Computed properties of HfMo2O (Cmmm)

HfMo2O was derived from HfTi2O (Cmmm; itself a constructed crystal) by replacing Ti by Mo.

Method
Structure relaxed by r2SCAN in our DFT code. Relaxed separately: the hybrid HSE06 (our DFT code).

Computing times, on virtual CPUs of a shared AMD EPYC server
Method | k-points | One run
r2SCAN (our DFT code) | 10×10×13 | 44 s on 1 CPU
LAK (VASP) | 10×10×13 | not given
HSE06 (our DFT code) | 8×8×11 | 30 s on 4 CPUs
PBEsol+DMFT (w2dynamics) | 16×12×12 | not given
One run is the wall time to compute the 4-atom cell from scratch, at fixed geometry with those k-points, plus any analysis of its bands, orbitals and charges, which differs between methods. DMFT's k-points and times are for primitive cells, which can have fewer atoms, and one run covers its bands and all the iterations of its loop.

A machine-learned potential finds that this structure, once disturbed, distorts and gains at least 28 meV per atom. The plasma energy is the unscreened one, from the bands' slopes on the Fermi surface, which was sampled on a fine grid of its own, and not on the k-mesh. It is not the plasmon's energy, which is shifted by transitions between bands. Among metals that have been measured, Drude fits to optical data mostly come within 10% of such values for simple and noble metals. They are up to about 40% lower for transition metals and their compounds, and lower still for strongly correlated ones. The mean over directions is a root mean square. Spin-orbit coupling can matter with Hf: in tests on metals with 5d elements, it lowered the plasma energy by 5% typically and 17% at most. The product ρλ of resistivity and mean free path follows from the Fermi surface alone, which was sampled on a fine grid of its own, and not on the k-mesh. It assumes one mean free path λ for all electrons, and gives neither ρ nor λ by itself. The smaller it is, the less resistivity a thin film's or wire's surfaces add. As a guide to real films it is rough: among metals that have been measured, fits to resistivity against thickness match it for some, and are larger for most, at times tenfold. The mean over directions is a harmonic one. Spin-orbit coupling can matter with Hf: in tests on W and Pt, it raised ρλ by 10 to 25%. HSE06 tends to make a metal's bands too wide and its moments too large, so a GGA is often nearer to measurement.

Structure
The crystal is orthorhombic (Cmmm). Its primitive cell in POSCAR format:
HfMo2O
1.0
2.2228 -4.4975 0
2.2228 4.4975 0
0 0 2.9032
O Mo Hf
1 2 1
Direct
0.5 0.5 0
0.6831 0.3169 0.5
0.3169 0.6831 0.5
0 0 0

Properties
Property | r2SCAN | HSE06
Formation energy (eV/atom) | −0.676 | −0.553
Volume per atom (Å³) | 14.51 | 14.36
Drude plasma energy (mean over directions), in eV | 4.90 | n/a
Resistivity times mean free path, ρλ (mean over directions), in 10⁻¹⁶ Ω m² | 10.4 | n/a

It has no band gap in r2SCAN, and the states at the Fermi level are mainly Mo d. It has none in HSE06 either. Dynamical mean-field theory (PBEsol+DMFT in w2dynamics; U = 3.7 eV and J = 0.53 eV on Mo d; a static U of 8 eV on O p) describes the paramagnet at 600 K. Such results depend on U and J, and some true Mott insulators stay metals. The paramagnet is a Fermi liquid. It has a mass enhancement of 1.1 and no large unscreened d moment.

Stability
At 0 K, r2SCAN finds it unstable, with imaginary vibration at the zone centre (down to 111i cm⁻¹).